Relaxed structures from a DFT study of SF4 adsorbed on hydroxylated monoclinic ZrO2(-111), with 4.5 bridging OH per nm²

They can include metastable forms and reference structures, such as a clean host or a free molecule. Learned potentials proposed many of the starting structures, and made any amorphous part.

A slab (F4H12O78SZr36), relaxed in r2SCAN+rVV10 with the first 45 atoms held:
131
Lattice="11.9703 0 0 -4.9808 11.1149 0 0 0 31" pbc="T T F"
H 0.136 2.003 5.001
H 6.455 5.707 5.001
H 0.808 9.414 5
H 7.439 2.711 5.131
H 1.79 6.416 5.131
H -3.862 10.115 5.135
O -0.314 2.757 5.399
O 6.005 6.461 5.4
O 0.357 10.167 5.4
O 7.946 3.331 5.665
O 2.297 7.037 5.664
O -3.355 10.739 5.665
O 10.665 0.424 6.316
O 5.014 4.129 6.315
O -0.636 7.834 6.316
O 4.149 0.677 6.63
O 8.146 0.699 6.563
Zr 9.684 2.355 6.648
O -1.501 4.382 6.631
O 2.496 4.404 6.561
Zr 4.033 6.059 6.648
O -3.155 8.109 6.562
O 4.819 8.087 6.63
Zr -1.617 9.764 6.647
Zr 3.741 2.632 7.046
Zr -1.91 6.337 7.046
Zr 4.411 10.042 7.046
Zr 6.226 0.108 7.101
Zr 0.575 3.813 7.1
Zr 6.894 7.518 7.101
O 1.75 2.014 7.175
O 8.07 5.719 7.178
O 2.42 9.424 7.178
Zr 0.501 0.4 7.405
Zr 6.821 4.106 7.405
Zr 1.17 7.811 7.405
O 5.89 2.14 7.743
O 0.24 5.845 7.743
O 6.559 9.55 7.743
O -0.659 2.231 8.026
O 5.661 5.936 8.027
O 0.011 9.641 8.027
O 8.57 3.07 8.241
O 2.919 6.775 8.241
O -2.731 10.48 8.24
O 3.798 3.006 8.99
O -1.853 6.719 8.986
O 4.465 10.427 8.994
O 6.694 0.198 9.328
O 1.036 3.897 9.313
O 7.349 7.611 9.32
O 0.242 0.318 9.544
O 6.561 4.015 9.545
O 0.911 7.724 9.547
Zr 5.567 2.026 9.846
Zr -0.088 5.734 9.843
Zr 6.217 9.45 9.864
O 4.25 0.464 10.011
O -1.406 4.171 10.007
O 4.911 7.872 10.016
Zr -0.281 2.338 10.161
Zr 6.035 6.047 10.164
Zr 0.392 9.753 10.171
Zr 8.618 3.56 10.254
Zr 2.966 7.257 10.262
Zr -2.678 10.962 10.256
O 9.744 1.735 10.42
O 4.088 5.425 10.411
O -1.556 9.135 10.417
Zr 8.447 0.15 10.614
Zr 2.776 3.861 10.585
Zr -2.88 7.572 10.579
O 1.784 1.869 10.881
O 8.089 5.587 10.874
O 2.447 9.282 10.892
O 7.31 1.995 11.128
O 1.647 5.689 11.109
O -3.995 9.411 11.109
O 4.549 2.883 11.446
O -1.115 6.58 11.441
O 5.21 10.294 11.468
O -0.192 2.865 12.178
O 6.083 6.522 12.193
O 0.437 10.241 12.197
O 8.975 3.698 12.391
O 3.33 7.341 12.39
O -2.305 11.076 12.393
O 8.083 0.038 12.726
O 2.445 3.744 12.694
O -3.209 7.462 12.679
Zr 1.538 1.765 13.008
Zr 7.828 5.503 13.02
Zr 2.189 9.177 13.024
O 0.268 0.188 13.264
Zr 7.765 2.086 13.312
O 6.598 3.88 13.303
Zr 2.117 5.781 13.324
O 0.93 7.575 13.265
Zr -3.55 9.497 13.322
Zr 4.603 3.253 13.386
Zr -1.059 6.974 13.376
Zr 5.262 10.673 13.466
O 9.846 1.571 13.666
Zr -1.351 3.591 13.712
O 4.187 5.211 13.793
Zr 4.962 7.242 13.785
O -1.468 8.926 13.788
O 6.513 8.876 13.819
Zr -0.682 10.945 13.791
O 5.842 1.486 13.871
O 0.182 5.181 13.854
O 3.318 1.759 14.123
O -2.341 5.48 14.117
O 3.977 9.13 14.094
O 0.351 2.554 14.806
O 6.703 6.279 14.767
O 1.052 9.961 14.767
O 2.989 6.821 15.033
O -2.652 10.54 15.029
O 8.713 3.084 15.076
H 0.856 3.216 15.295
H 7.207 6.914 15.287
H 1.567 10.583 15.292
H 1.875 0.17 15.44
H 2.536 7.573 15.432
H 8.27 3.824 15.51
F 5.503 10.931 15.714
S 10.652 1.539 16.48
F -0.058 0.936 17.175
F -1.117 2.924 17.313
F 9.602 1.04 17.525

A slab (F4H12O78SZr36), relaxed in r2SCAN+rVV10 with the first 45 atoms held:
131
Lattice="11.9703 0 0 -4.9808 11.1149 0 0 0 31" pbc="T T F"
H 0.136 2.003 5.001
H 6.455 5.707 5.001
H 0.808 9.414 5
H 7.439 2.711 5.131
H 1.79 6.416 5.131
H -3.862 10.115 5.135
O -0.314 2.757 5.399
O 6.005 6.461 5.4
O 0.357 10.167 5.4
O 7.946 3.331 5.665
O 2.297 7.037 5.664
O -3.355 10.739 5.665
O 10.665 0.424 6.316
O 5.014 4.129 6.315
O -0.636 7.834 6.316
O 4.149 0.677 6.63
O 8.146 0.699 6.563
Zr 9.684 2.355 6.648
O -1.501 4.382 6.631
O 2.496 4.404 6.561
Zr 4.033 6.059 6.648
O -3.155 8.109 6.562
O 4.819 8.087 6.63
Zr -1.617 9.764 6.647
Zr 3.741 2.632 7.046
Zr -1.91 6.337 7.046
Zr 4.411 10.042 7.046
Zr 6.226 0.108 7.101
Zr 0.575 3.813 7.1
Zr 6.894 7.518 7.101
O 1.75 2.014 7.175
O 8.07 5.719 7.178
O 2.42 9.424 7.178
Zr 0.501 0.4 7.405
Zr 6.821 4.106 7.405
Zr 1.17 7.811 7.405
O 5.89 2.14 7.743
O 0.24 5.845 7.743
O 6.559 9.55 7.743
O -0.659 2.231 8.026
O 5.661 5.936 8.027
O 0.011 9.641 8.027
O 8.57 3.07 8.241
O 2.919 6.775 8.241
O -2.731 10.48 8.24
O 3.798 3.008 8.988
O -1.853 6.719 8.986
O 4.466 10.424 8.996
O 6.693 0.196 9.326
O 1.036 3.898 9.314
O 7.351 7.614 9.322
O 0.243 0.317 9.545
O 6.559 4.015 9.545
O 0.912 7.725 9.547
Zr 5.566 2.026 9.845
Zr -0.088 5.734 9.842
Zr 6.218 9.452 9.865
O 4.249 0.462 10.011
O -1.405 4.17 10.007
O 4.912 7.875 10.018
Zr -0.285 2.341 10.166
Zr 6.037 6.048 10.164
Zr 0.393 9.751 10.169
Zr 8.617 3.559 10.255
Zr 2.967 7.258 10.263
Zr -2.677 10.962 10.255
O 9.742 1.733 10.417
O 4.09 5.426 10.412
O -1.557 9.135 10.415
Zr 8.445 0.152 10.613
Zr 2.776 3.864 10.582
Zr -2.879 7.571 10.58
O 1.779 1.871 10.879
O 8.09 5.586 10.87
O 2.451 9.282 10.891
O 7.308 1.991 11.12
O 1.648 5.692 11.109
O -3.995 9.413 11.119
O 4.535 2.873 11.442
O -1.114 6.579 11.438
O 5.222 10.304 11.474
O -0.208 2.843 12.193
O 6.086 6.528 12.191
O 0.44 10.235 12.195
O 8.982 3.69 12.382
O 3.335 7.345 12.391
O -2.31 11.078 12.394
O 8.086 0.04 12.723
O 2.441 3.746 12.691
O -3.21 7.456 12.677
Zr 1.531 1.773 12.998
Zr 7.832 5.493 13.015
Zr 2.195 9.176 13.024
O 0.279 0.188 13.322
Zr 7.755 2.089 13.318
O 6.58 3.88 13.251
Zr 2.113 5.782 13.33
O 0.933 7.574 13.261
Zr -3.538 9.493 13.318
Zr 4.593 3.255 13.381
Zr -1.055 6.963 13.374
Zr 5.262 10.676 13.468
O 9.835 1.565 13.713
Zr -1.38 3.566 13.75
O 4.185 5.212 13.794
Zr 4.968 7.241 13.782
O -1.47 8.915 13.779
O 6.524 8.872 13.824
Zr -0.673 10.946 13.788
O 5.83 1.489 13.869
O 0.185 5.176 13.867
O 3.304 1.76 14.126
O -2.34 5.478 14.116
O 3.986 9.136 14.099
O 0.347 2.55 14.818
O 6.705 6.26 14.764
O 1.058 9.961 14.764
O 8.646 3.14 15.02
O 2.99 6.826 15.033
O -2.582 10.548 15.046
H 0.85 3.221 15.297
H 7.214 6.889 15.286
H 1.572 10.572 15.302
H 2.054 0.269 15.376
H 8.188 3.884 15.427
H 2.539 7.577 15.435
F 5.547 10.888 15.744
S -0.168 0.818 16.575
F 10.635 1.794 16.857
F 0.838 1.744 17.468
F 6.592 10.995 17.809

A slab (F4H12O78SZr36), relaxed in r2SCAN+rVV10 with the first 45 atoms held:
131
Lattice="11.9703 0 0 -4.9808 11.1149 0 0 0 31" pbc="T T F"
H 0.136 2.003 5.001
H 6.455 5.707 5.001
H 0.808 9.414 5
H 7.439 2.711 5.131
H 1.79 6.416 5.131
H -3.862 10.115 5.135
O -0.314 2.757 5.399
O 6.005 6.461 5.4
O 0.357 10.167 5.4
O 7.946 3.331 5.665
O 2.297 7.037 5.664
O -3.355 10.739 5.665
O 10.665 0.424 6.316
O 5.014 4.129 6.315
O -0.636 7.834 6.316
O 4.149 0.677 6.63
O 8.146 0.699 6.563
Zr 9.684 2.355 6.648
O -1.501 4.382 6.631
O 2.496 4.404 6.561
Zr 4.033 6.059 6.648
O -3.155 8.109 6.562
O 4.819 8.087 6.63
Zr -1.617 9.764 6.647
Zr 3.741 2.632 7.046
Zr -1.91 6.337 7.046
Zr 4.411 10.042 7.046
Zr 6.226 0.108 7.101
Zr 0.575 3.813 7.1
Zr 6.894 7.518 7.101
O 1.75 2.014 7.175
O 8.07 5.719 7.178
O 2.42 9.424 7.178
Zr 0.501 0.4 7.405
Zr 6.821 4.106 7.405
Zr 1.17 7.811 7.405
O 5.89 2.14 7.743
O 0.24 5.845 7.743
O 6.559 9.55 7.743
O -0.659 2.231 8.026
O 5.661 5.936 8.027
O 0.011 9.641 8.027
O 8.57 3.07 8.241
O 2.919 6.775 8.241
O -2.731 10.48 8.24
O 3.797 3.014 8.987
O -1.855 6.72 8.986
O 4.467 10.424 8.988
O 6.685 0.196 9.318
O 1.035 3.898 9.316
O 7.354 7.607 9.317
O 0.242 0.314 9.547
O 6.562 4.021 9.546
O 0.911 7.726 9.545
Zr 5.561 2.03 9.843
Zr -0.087 5.734 9.838
Zr 6.232 9.441 9.847
O 4.245 0.463 10.014
O -1.404 4.168 10.009
O 4.915 7.875 10.011
Zr -0.284 2.339 10.17
Zr 6.036 6.046 10.171
Zr 0.387 9.751 10.171
Zr 8.619 3.56 10.263
Zr 2.969 7.264 10.263
Zr -2.683 10.962 10.267
O 9.741 1.728 10.421
O 4.092 5.432 10.422
O -1.558 9.134 10.424
Zr 8.424 0.16 10.585
Zr 2.773 3.865 10.584
Zr -2.881 7.571 10.585
O 1.777 1.872 10.887
O 8.095 5.584 10.888
O 2.446 9.287 10.886
O 7.303 1.995 11.111
O 1.651 5.701 11.106
O -4.001 9.403 11.12
O 4.537 2.881 11.437
O -1.115 6.579 11.429
O 5.209 10.295 11.44
O -0.227 2.829 12.198
O 6.096 6.548 12.195
O 0.446 10.249 12.198
O 9 3.665 12.397
O 3.346 7.369 12.396
O -2.305 11.063 12.4
O 8.095 0.05 12.69
O 2.442 3.758 12.686
O -3.188 7.465 12.695
Zr 1.528 1.779 13.024
Zr 7.84 5.492 13.03
Zr 2.198 9.191 13.028
O 6.591 3.882 13.24
O 0.936 7.589 13.241
O 0.274 0.174 13.275
Zr 7.767 2.086 13.324
Zr 2.116 5.793 13.325
Zr 4.602 3.272 13.372
Zr -1.043 6.962 13.359
Zr -3.535 9.492 13.363
Zr 5.271 10.669 13.379
O 9.84 1.517 13.797
Zr -1.352 3.537 13.787
O 4.187 5.226 13.789
Zr 4.972 7.249 13.792
O -1.444 8.929 13.83
Zr -0.671 10.973 13.783
O 5.844 1.497 13.867
O 0.185 5.202 13.856
O 6.504 8.902 13.851
O 3.329 1.779 14.108
O -2.328 5.468 14.13
O 3.992 9.177 14.121
O 0.397 2.57 14.764
O 6.697 6.257 14.752
O 1.054 9.971 14.77
O 8.643 3.139 15.031
O 2.986 6.84 15.027
O -2.616 10.596 15.026
H 0.904 3.199 15.289
H 7.231 6.85 15.296
H 1.571 10.573 15.316
H 1.919 0.235 15.427
H 8.186 3.888 15.429
H 2.514 7.567 15.45
F -3.287 7.891 15.981
S -1.643 7.511 16.311
F -0.1 7.179 16.803
F -1.575 8.833 17.109
F -2.172 6.548 17.419

A slab (F4H12O78SZr36), relaxed in r2SCAN+rVV10 with the first 45 atoms held:
131
Lattice="11.9703 0 0 -4.9808 11.1149 0 0 0 31" pbc="T T F"
H 0.136 2.003 5.001
H 6.455 5.707 5.001
H 0.808 9.414 5
H 7.439 2.711 5.131
H 1.79 6.416 5.131
H -3.862 10.115 5.135
O -0.314 2.757 5.399
O 6.005 6.461 5.4
O 0.357 10.167 5.4
O 7.946 3.331 5.665
O 2.297 7.037 5.664
O -3.355 10.739 5.665
O 10.665 0.424 6.316
O 5.014 4.129 6.315
O -0.636 7.834 6.316
O 4.149 0.677 6.63
O 8.146 0.699 6.563
Zr 9.684 2.355 6.648
O -1.501 4.382 6.631
O 2.496 4.404 6.561
Zr 4.033 6.059 6.648
O -3.155 8.109 6.562
O 4.819 8.087 6.63
Zr -1.617 9.764 6.647
Zr 3.741 2.632 7.046
Zr -1.91 6.337 7.046
Zr 4.411 10.042 7.046
Zr 6.226 0.108 7.101
Zr 0.575 3.813 7.1
Zr 6.894 7.518 7.101
O 1.75 2.014 7.175
O 8.07 5.719 7.178
O 2.42 9.424 7.178
Zr 0.501 0.4 7.405
Zr 6.821 4.106 7.405
Zr 1.17 7.811 7.405
O 5.89 2.14 7.743
O 0.24 5.845 7.743
O 6.559 9.55 7.743
O -0.659 2.231 8.026
O 5.661 5.936 8.027
O 0.011 9.641 8.027
O 8.57 3.07 8.241
O 2.919 6.775 8.241
O -2.731 10.48 8.24
O 3.802 3.017 8.986
O -1.859 6.714 8.982
O 4.458 10.399 8.997
O 6.688 0.184 9.328
O 1.031 3.892 9.309
O 7.345 7.61 9.314
O 0.24 0.311 9.544
O 6.561 4.016 9.544
O 0.918 7.73 9.541
Zr -0.092 5.735 9.84
Zr 6.227 9.44 9.848
Zr 5.562 2.03 9.853
O 4.251 0.469 10.023
O -1.398 4.169 10.045
O 4.915 7.87 10.06
Zr -0.282 2.33 10.17
Zr 6.05 6.036 10.157
Zr 0.389 9.745 10.173
Zr 8.621 3.546 10.257
Zr 2.966 7.247 10.281
Zr -2.681 10.972 10.258
O 9.73 1.714 10.396
O 4.098 5.434 10.438
O -1.566 9.153 10.398
Zr 8.423 0.149 10.602
Zr 2.772 3.864 10.57
Zr -2.874 7.581 10.578
O 1.785 1.877 10.881
O 8.117 5.574 10.86
O 2.446 9.254 10.925
O 7.301 1.989 11.117
O 1.646 5.699 11.086
O -4 9.41 11.117
O 4.542 2.904 11.442
O -1.08 6.678 11.408
O 5.22 10.305 11.454
O -0.252 2.722 12.191
O 6.131 6.518 12.179
O 0.437 10.208 12.202
O 8.987 3.65 12.392
O -2.316 11.075 12.399
O 3.27 7.326 12.512
O 8.076 0.032 12.701
O 2.453 3.754 12.67
O -3.201 7.447 12.673
Zr 1.505 1.776 13.032
Zr 7.872 5.462 13.013
Zr 2.168 9.181 13.069
O 0.277 0.164 13.342
Zr 7.739 2.071 13.339
O 6.571 3.882 13.251
Zr -3.505 9.496 13.332
Zr 4.579 3.302 13.383
Zr 2.05 5.709 13.362
Zr -1.073 6.942 13.363
Zr 5.263 10.67 13.396
O 0.047 5.114 13.511
O 0.958 7.545 13.557
Zr 5.075 7.271 13.747
O 5.801 1.498 13.798
O 9.82 1.495 13.802
Zr -1.364 3.536 13.772
O -1.469 8.923 13.79
O 6.524 8.883 13.841
Zr -0.684 10.99 13.788
O 4.146 5.298 13.897
O 3.312 1.8 14.114
O 3.989 9.152 14.119
O -2.348 5.483 14.151
O 6.773 6.224 14.726
O 0.413 2.654 14.751
O 1.009 10.018 14.786
O 8.63 3.141 15.016
O -2.593 10.566 15.04
H 0.932 3.307 15.241
H 0.722 9.244 15.285
H 1.944 0.204 15.447
H 8.184 3.893 15.42
F 1.934 5.42 15.382
H 7.248 6.77 15.359
O 4.336 7.248 15.901
H 3.986 8.11 16.171
S 3.765 5.808 16.882
F 2.662 6.771 17.448
F 3.171 4.637 17.881
F 4.86 6.16 17.968

A slab (F4H12O78SZr36), relaxed in r2SCAN+rVV10 with the first 45 atoms held:
131
Lattice="11.9703 0 0 -4.9808 11.1149 0 0 0 31" pbc="T T F"
H 0.136 2.003 5.001
H 6.455 5.707 5.001
H 0.808 9.414 5
H 7.439 2.711 5.131
H 1.79 6.416 5.131
H -3.862 10.115 5.135
O -0.314 2.757 5.399
O 6.005 6.461 5.4
O 0.357 10.167 5.4
O 7.946 3.331 5.665
O 2.297 7.037 5.664
O -3.355 10.739 5.665
O 10.665 0.424 6.316
O 5.014 4.129 6.315
O -0.636 7.834 6.316
O 4.149 0.677 6.63
O 8.146 0.699 6.563
Zr 9.684 2.355 6.648
O -1.501 4.382 6.631
O 2.496 4.404 6.561
Zr 4.033 6.059 6.648
O -3.155 8.109 6.562
O 4.819 8.087 6.63
Zr -1.617 9.764 6.647
Zr 3.741 2.632 7.046
Zr -1.91 6.337 7.046
Zr 4.411 10.042 7.046
Zr 6.226 0.108 7.101
Zr 0.575 3.813 7.1
Zr 6.894 7.518 7.101
O 1.75 2.014 7.175
O 8.07 5.719 7.178
O 2.42 9.424 7.178
Zr 0.501 0.4 7.405
Zr 6.821 4.106 7.405
Zr 1.17 7.811 7.405
O 5.89 2.14 7.743
O 0.24 5.845 7.743
O 6.559 9.55 7.743
O -0.659 2.231 8.026
O 5.661 5.936 8.027
O 0.011 9.641 8.027
O 8.57 3.07 8.241
O 2.919 6.775 8.241
O -2.731 10.48 8.24
O 3.792 3.014 8.989
O -1.854 6.717 8.992
O 4.478 10.456 8.964
O 6.67 0.2 9.305
O 1.036 3.886 9.33
O 7.356 7.601 9.311
O 0.249 0.315 9.55
O 6.575 4.042 9.544
O 0.902 7.72 9.542
Zr 5.556 2.046 9.836
Zr -0.09 5.727 9.848
Zr 6.228 9.439 9.831
O 4.252 0.47 10.049
O -1.4 4.162 10.009
O 4.907 7.866 9.965
Zr -0.265 2.319 10.209
Zr 6.028 6.057 10.163
Zr 2.965 7.259 10.245
Zr 0.386 9.749 10.166
Zr 8.629 3.57 10.255
Zr -2.679 10.977 10.296
O 4.089 5.436 10.433
O -1.551 9.138 10.422
Zr 8.412 0.165 10.542
O 9.752 1.724 10.45
Zr 2.757 3.852 10.605
Zr -2.862 7.578 10.586
O 2.437 9.29 10.848
O 1.811 1.86 10.934
O 8.101 5.613 10.913
O 7.301 2.015 11.086
O 1.645 5.706 11.114
O -3.999 9.382 11.083
O 4.561 2.928 11.426
O 5.094 10.188 11.385
O -1.109 6.583 11.45
O -0.195 2.901 12.205
O 6.11 6.619 12.193
O 0.448 10.183 12.225
O 8.997 3.665 12.378
O 3.315 7.374 12.384
O -2.227 10.983 12.475
O 8.099 0.078 12.652
O 0.149 0.195 12.719
O 2.44 3.775 12.705
O -3.087 7.596 12.742
Zr 7.823 5.532 13.026
Zr 2.213 9.187 12.992
Zr 1.492 1.723 13.142
Zr 7.819 2.123 13.287
Zr 4.595 3.344 13.348
O 6.611 3.942 13.265
Zr 2.105 5.798 13.322
O 0.906 7.602 13.309
Zr -3.677 9.599 13.277
Zr 5.226 10.71 13.288
Zr -1.043 6.922 13.403
Zr 4.49 0.052 13.809
O 9.85 1.528 13.78
O 5.876 1.571 13.775
Zr -1.341 3.566 13.765
O 0.144 5.21 13.786
O 4.19 5.285 13.765
Zr 4.943 7.291 13.782
O 6.462 8.994 13.83
O 3.381 1.833 14.035
O -2.357 5.466 14.074
O 3.987 9.19 14.09
O -1.506 8.948 14.388
O 6.704 6.358 14.75
O 1.218 10.048 14.683
O 1.43 0.026 14.786
O 0.334 2.596 14.763
O 8.666 3.138 15.018
O 2.994 6.866 15.019
H 2.135 0.075 15.447
H 0.244 1.906 15.431
H 8.209 3.881 15.43
H 7.205 6.912 15.357
H 2.53 7.598 15.439
H 1.617 10.381 15.491
F -1.089 7.146 15.822
F -1.007 11.094 15.813
S -1.058 8.791 16.037
F -2.589 8.962 16.42
F -0.843 8.427 17.694

A slab (F4H12O78SZr36), relaxed in r2SCAN+rVV10 with the first 45 atoms held:
131
Lattice="11.9703 0 0 -4.9808 11.1149 0 0 0 31" pbc="T T F"
H 0.136 2.003 5.001
H 6.455 5.707 5.001
H 0.808 9.414 5
H 7.439 2.711 5.131
H 1.79 6.416 5.131
H -3.862 10.115 5.135
O -0.314 2.757 5.399
O 6.005 6.461 5.4
O 0.357 10.167 5.4
O 7.946 3.331 5.665
O 2.297 7.037 5.664
O -3.355 10.739 5.665
O 10.665 0.424 6.316
O 5.014 4.129 6.315
O -0.636 7.834 6.316
O 4.149 0.677 6.63
O 8.146 0.699 6.563
Zr 9.684 2.355 6.648
O -1.501 4.382 6.631
O 2.496 4.404 6.561
Zr 4.033 6.059 6.648
O -3.155 8.109 6.562
O 4.819 8.087 6.63
Zr -1.617 9.764 6.647
Zr 3.741 2.632 7.046
Zr -1.91 6.337 7.046
Zr 4.411 10.042 7.046
Zr 6.226 0.108 7.101
Zr 0.575 3.813 7.1
Zr 6.894 7.518 7.101
O 1.75 2.014 7.175
O 8.07 5.719 7.178
O 2.42 9.424 7.178
Zr 0.501 0.4 7.405
Zr 6.821 4.106 7.405
Zr 1.17 7.811 7.405
O 5.89 2.14 7.743
O 0.24 5.845 7.743
O 6.559 9.55 7.743
O -0.659 2.231 8.026
O 5.661 5.936 8.027
O 0.011 9.641 8.027
O 8.57 3.07 8.241
O 2.919 6.775 8.241
O -2.731 10.48 8.24
O 3.802 3.017 8.986
O -1.859 6.714 8.982
O 4.458 10.399 8.997
O 6.688 0.184 9.328
O 1.03 3.892 9.308
O 7.345 7.61 9.314
O 0.24 0.311 9.544
O 6.561 4.016 9.544
O 0.918 7.73 9.54
Zr -0.092 5.735 9.84
Zr 6.226 9.44 9.848
Zr 5.562 2.03 9.853
O 4.251 0.469 10.023
O -1.398 4.169 10.045
O 4.915 7.87 10.06
Zr -0.281 2.33 10.17
Zr 6.05 6.036 10.157
Zr 0.389 9.745 10.173
Zr 8.621 3.546 10.257
Zr 2.966 7.247 10.281
Zr -2.681 10.972 10.258
O 9.73 1.714 10.395
O 4.098 5.434 10.438
O -1.566 9.153 10.398
Zr 8.423 0.149 10.602
Zr 2.772 3.864 10.57
Zr -2.874 7.581 10.578
O 1.785 1.877 10.881
O 8.117 5.574 10.86
O 2.446 9.254 10.925
O 7.301 1.988 11.117
O 1.646 5.699 11.086
O -4 9.41 11.117
O 4.542 2.904 11.442
O -1.08 6.678 11.408
O 5.22 10.305 11.454
O -0.253 2.721 12.191
O 6.131 6.519 12.179
O 0.437 10.207 12.202
O 8.987 3.65 12.392
O -2.316 11.075 12.399
O 3.27 7.326 12.511
O 8.076 0.032 12.702
O 2.453 3.754 12.67
O -3.201 7.447 12.673
Zr 1.505 1.776 13.032
Zr 7.872 5.462 13.013
Zr 2.168 9.181 13.069
O 0.277 0.164 13.342
Zr 7.739 2.071 13.339
O 6.571 3.882 13.251
Zr -3.504 9.496 13.332
Zr 4.579 3.302 13.383
Zr 2.05 5.708 13.362
Zr -1.073 6.942 13.363
Zr 5.263 10.67 13.396
O 0.047 5.114 13.51
O 0.958 7.545 13.558
Zr 5.075 7.272 13.746
O 5.801 1.498 13.798
O 9.82 1.495 13.802
Zr -1.364 3.535 13.772
O -1.469 8.923 13.79
O 6.524 8.883 13.841
Zr -0.684 10.99 13.788
O 4.147 5.298 13.896
O 3.312 1.8 14.114
O 3.989 9.152 14.119
O -2.348 5.483 14.151
O 6.773 6.224 14.726
O 0.413 2.654 14.75
O 1.009 10.018 14.786
O 8.63 3.14 15.016
O -2.593 10.566 15.04
H 0.932 3.308 15.24
H 0.721 9.244 15.284
H 1.945 0.204 15.447
H 8.184 3.893 15.421
F 1.935 5.414 15.381
H 7.249 6.772 15.357
O 4.332 7.245 15.9
H 3.984 8.105 16.175
S 3.774 5.803 16.879
F 2.668 6.759 17.452
F 3.19 4.625 17.878
F 4.872 6.156 17.96

A slab (H12O78Zr36), relaxed in r2SCAN+rVV10 with the first 45 atoms held:
126
Lattice="11.9703 0 0 -4.9808 11.1149 0 0 0 27" pbc="T T F"
H 0.136 2.003 5.001
H 6.455 5.707 5.001
H 0.808 9.414 5
H 7.439 2.711 5.131
H 1.79 6.416 5.131
H -3.862 10.115 5.135
O -0.314 2.757 5.399
O 6.005 6.461 5.4
O 0.357 10.167 5.4
O 7.946 3.331 5.665
O 2.297 7.037 5.664
O -3.355 10.739 5.665
O 10.665 0.424 6.316
O 5.014 4.129 6.315
O -0.636 7.834 6.316
O 4.149 0.677 6.63
O 8.146 0.699 6.563
Zr 9.684 2.355 6.648
O -1.501 4.382 6.631
O 2.496 4.404 6.561
Zr 4.033 6.059 6.648
O -3.155 8.109 6.562
O 4.819 8.087 6.63
Zr -1.617 9.764 6.647
Zr 3.741 2.632 7.046
Zr -1.91 6.337 7.046
Zr 4.411 10.042 7.046
Zr 6.226 0.108 7.101
Zr 0.575 3.813 7.1
Zr 6.894 7.518 7.101
O 1.75 2.014 7.175
O 8.07 5.719 7.178
O 2.42 9.424 7.178
Zr 0.501 0.4 7.405
Zr 6.821 4.106 7.405
Zr 1.17 7.811 7.405
O 5.89 2.14 7.743
O 0.24 5.845 7.743
O 6.559 9.55 7.743
O -0.659 2.231 8.026
O 5.661 5.936 8.027
O 0.011 9.641 8.027
O 8.57 3.07 8.241
O 2.919 6.775 8.241
O -2.731 10.48 8.24
O 3.795 3.021 8.996
O -1.844 6.725 8.991
O 4.474 10.455 8.969
O 6.683 0.202 9.304
O 1.037 3.9 9.332
O 7.352 7.601 9.306
O 0.244 0.323 9.545
O 6.568 4.031 9.545
O 0.907 7.715 9.541
Zr 5.557 2.042 9.844
Zr 6.226 9.441 9.833
Zr -0.091 5.732 9.861
O 4.248 0.471 9.994
O -1.404 4.172 10.009
O 4.908 7.863 9.976
Zr 0.391 9.742 10.123
Zr -0.266 2.334 10.214
Zr 6.031 6.048 10.166
Zr 8.626 3.569 10.26
Zr 2.972 7.249 10.254
Zr -2.687 10.998 10.271
O 4.091 5.425 10.438
O -1.542 9.151 10.445
O 9.754 1.73 10.461
Zr 8.417 0.166 10.56
Zr 2.76 3.841 10.622
Zr -2.869 7.582 10.571
O 1.793 1.885 10.916
O 8.099 5.605 10.893
O 2.444 9.28 10.854
O 7.309 2.015 11.103
O 1.647 5.691 11.135
O -3.99 9.395 11.063
O 5.112 10.203 11.394
O 4.552 2.884 11.46
O -1.109 6.614 11.468
O 0.501 10.298 12.139
O -0.186 2.941 12.21
O 6.104 6.588 12.193
O 9.012 3.707 12.395
O 3.329 7.367 12.389
O -2.262 11.075 12.395
O 8.111 0.07 12.675
O 2.452 3.737 12.747
O -3.166 7.544 12.693
O 0.172 0.218 12.76
Zr 7.846 5.531 13.025
Zr 2.246 9.189 12.996
Zr 1.514 1.73 13.149
O 0.905 7.655 13.248
Zr 7.816 2.124 13.313
O 6.608 3.926 13.27
Zr 2.089 5.795 13.335
Zr -3.601 9.575 13.255
Zr 5.265 10.713 13.304
Zr 4.614 3.285 13.392
Zr -1.081 7.073 13.404
Zr -0.547 10.998 13.66
O 5.912 1.519 13.847
O 9.857 1.54 13.792
Zr -1.322 3.623 13.767
O 0.152 5.281 13.844
O 4.191 5.251 13.795
Zr 4.958 7.266 13.778
O 6.498 8.982 13.83
O -1.574 9.113 14.034
O 3.42 1.72 14.118
O -2.337 5.557 14.117
O 4.003 9.183 14.094
O 1.117 10.003 14.726
O 0.342 2.605 14.77
O 6.711 6.338 14.76
O -3.529 11.091 14.82
O 8.696 3.188 15.023
O 2.968 6.875 15.014
H 1.64 10.646 15.216
H 7.221 6.967 15.28
H 0.188 1.895 15.403
H 8.239 3.936 15.426
H 2.508 7.621 15.414
H -2.903 11.09 15.549
